Relaxed structures: P4/nmm InBi(102) on P63/mmc Ru(0001)

1 cell of InBi(102) on 8 of Ru(0001), with [010] along [1-100]; the film is strained by −2.0% and −4.0% in the plane and +4.2% along its normal. The learned potential PET-MAD placed the film on the substrate, for up to three pairs of terminations. DFT then relaxed up to 6 Å on each side of the interface, with the rest of the substrate held and the rest of the film rigid, and the same atoms of each slab alone.

The interface (12 Bi, 12 In and 48 Ru atoms), relaxed in r2SCAN+rVV10:
72
Lattice="0 4.6751 0 -10.7966 0 0 0 0 40.32" pbc="T T F"
Ru -8.097 1.557 7.243
Ru -5.398 1.557 7.243
Ru -2.698 1.557 7.243
Ru 0.001 1.557 7.243
Ru -9.446 3.895 7.243
Ru -6.747 3.895 7.243
Ru -4.048 3.895 7.243
Ru -1.349 3.895 7.243
Ru -9.447 0.779 9.295
Ru -6.748 0.779 9.295
Ru -4.049 0.779 9.295
Ru -1.349 0.779 9.295
Ru -8.097 3.117 9.295
Ru -5.398 3.117 9.295
Ru -2.699 3.117 9.295
Ru 0 3.117 9.295
Ru -8.098 1.557 11.446
Ru -5.399 1.557 11.446
Ru -2.7 1.557 11.446
Ru -0.001 1.557 11.446
Ru -9.448 3.895 11.446
Ru -6.749 3.895 11.446
Ru -4.049 3.895 11.446
Ru -1.35 3.895 11.446
Ru -9.448 0.78 13.594
Ru -6.745 0.789 13.592
Ru -4.05 0.788 13.593
Ru -1.352 0.783 13.592
Ru -8.097 3.123 13.601
Ru -5.401 3.126 13.596
Ru -2.705 3.125 13.601
Ru -0.007 3.12 13.595
Ru -0.003 1.541 15.716
Ru -8.107 1.553 15.706
Ru -5.396 1.574 15.7
Ru -2.691 1.561 15.707
Ru -9.455 3.876 15.723
Ru -6.754 3.906 15.721
Ru -4.057 3.912 15.733
Ru -1.35 3.892 15.724
Ru -6.748 0.803 17.739
Ru -9.466 0.765 17.773
Ru -4.052 0.812 17.763
Ru -1.347 0.768 17.776
Ru -10.791 3.087 17.781
Ru -8.1 3.097 17.795
Ru -5.419 3.112 17.795
Ru -2.702 3.115 17.795
Bi -4.058 4.113 20.1
In -2.12 1.861 20.237
Bi -7.064 4.291 20.164
In -0.306 4.357 20.195
Bi -9.234 2.056 20.251
In -6.352 2.022 22.714
Bi -2.472 2 23.227
In -4.389 4.355 23.188
Bi -10.689 4.376 23.69
In -7.672 4.37 24.321
In -9.835 2.027 25.641
Bi -6.837 2.028 26.136
Bi -4.109 4.366 26.242
In -1.111 4.364 26.736
In -3.183 2.027 27.953
Bi -0.224 2.03 28.559
Bi -8.212 4.356 28.588
In -5.203 4.367 29.118
In -7.226 2.023 30.31
Bi -4.253 2.03 30.797
Bi -1.454 4.363 31.012
In -9.275 4.374 31.451
In -0.585 2.027 32.64
Bi -8.389 2.04 33.136

The strained slab of P4/nmm InBi(102) alone (12 Bi and 12 In atoms), relaxed in r2SCAN+rVV10:
24
Lattice="0 4.6751 0 -10.7966 0 0 0 0 28" pbc="T T F"
Bi -2.724 4.348 6.978
In -10.595 4.344 7.608
In -1.814 2.009 8.68
Bi -9.556 2.006 9.055
Bi -6.746 4.348 9.316
In -3.787 4.34 9.854
In -5.84 2.008 11.068
Bi -2.83 1.999 11.573
Bi -0.04 4.344 11.674
In -7.845 4.343 12.176
In -9.954 2.004 13.464
Bi -6.956 2.005 13.959
Bi -4.229 4.343 14.065
In -1.23 4.341 14.559
In -3.303 2.004 15.777
Bi -0.343 2.007 16.382
Bi -8.331 4.333 16.411
In -5.323 4.344 16.941
In -7.346 2.001 18.133
Bi -4.373 2.008 18.62
Bi -1.573 4.34 18.834
In -9.394 4.351 19.274
In -0.704 2.005 20.463
Bi -8.508 2.017 20.959
